Relaxed structures: Im-3m Cr(100) on Fm-3m SrS(100)

2 cells of Cr(100) on 1 of SrS(100), with [01-1] along [011]; the film is strained by +2.1% and +2.1% in the plane and −2.3% along its normal. The learned potential PET-MAD placed the film on the substrate, for up to three pairs of terminations. DFT then relaxed up to 6 Å on each side of the interface, with the rest of the substrate held and the rest of the film rigid, and the same atoms of each slab alone.

The interface (Cr16S6Sr6), relaxed in r2SCAN+rVV10:
28
Lattice="4.2603 0 0 0 4.2603 0 0 0 40.96" pbc="T T F"
S 0.004 0.003 6.662
Sr 2.134 2.133 6.708
Sr 0.005 0.004 9.649
S 2.133 2.134 9.665
S 0 0 12.672
Sr 2.13 2.13 12.672
Sr 0 0 15.684
S 2.13 2.13 15.684
Sr 2.127 2.129 18.701
S 4.257 4.259 18.686
Sr 4.258 4.258 21.664
S 2.123 2.126 21.762
Cr 2.156 0.021 24.532
Cr 0.036 2.142 24.532
Cr 0.03 0.016 25.965
Cr 2.16 2.145 25.997
Cr 2.159 0.015 27.48
Cr 0.029 2.144 27.479
Cr 0.029 0.014 28.946
Cr 2.159 2.144 28.958
Cr 2.159 0.014 30.439
Cr 0.029 2.144 30.439
Cr 0.029 0.014 31.881
Cr 2.159 2.144 31.881
Cr 2.159 0.014 33.322
Cr 0.029 2.144 33.322
Cr 0.029 0.014 34.764
Cr 2.159 2.144 34.764

The strained slab of Im-3m Cr(100) alone (Cr16), relaxed in r2SCAN+rVV10:
16
Lattice="4.2603 0 0 0 4.2603 0 0 0 24" pbc="T T F"
Cr 2.133 0.004 6.849
Cr 0.003 2.134 6.849
Cr 0.003 0.004 8.295
Cr 2.133 2.134 8.295
Cr 2.133 0.004 9.78
Cr 0.003 2.134 9.78
Cr 0.003 0.004 11.246
Cr 2.133 2.134 11.246
Cr 2.133 0.004 12.721
Cr 0.003 2.134 12.721
Cr 0.003 0.004 14.162
Cr 2.133 2.134 14.162
Cr 2.133 0.004 15.604
Cr 0.003 2.134 15.604
Cr 0.003 0.004 17.045
Cr 2.133 2.134 17.045
